Relaxed crystal structures

CuFe5O8 (R-3m), relaxed in r2SCAN+U:
{"group": "R-3m", "cell": {"a": 5.964, "c": 14.453}, "sites": [["Cu", "3a", 0, 0, 0], ["Fe", "9d", 0.5, 0, 0.5], ["Fe", "6c", 0, 0, 0.3791], ["O", "6c", 0, 0, 0.2448], ["O", "18h", 0.1613, -0.1613, 0.0898]]}

CuFe7O12 (C2), relaxed in r2SCAN+U:
{"group": "C2", "cell": {"a": 8.39, "b": 8.388, "c": 6.435, "beta": 107.24}, "sites": [["Cu", "2a", 0, 0, 0], ["Fe", "4c", 0.0863, 0.2661, 0.3088], ["Fe", "4c", 0.3334, 0.0173, 0.3173], ["Fe", "4c", 0.6819, 0.1437, 0.1699], ["Fe", "2b", 0, 0.8807, 0.5], ["O", "2a", 0, 0.2343, 0], ["O", "2a", 0, 0.7646, 0], ["O", "4c", 0.2392, 0.0121, 0.0063], ["O", "4c", 0.0893, 0.0165, 0.3246], ["O", "4c", 0.3274, 0.2483, 0.3555], ["O", "4c", 0.8517, 0.274, 0.3482], ["O", "4c", 0.0802, 0.5051, 0.3332]]}
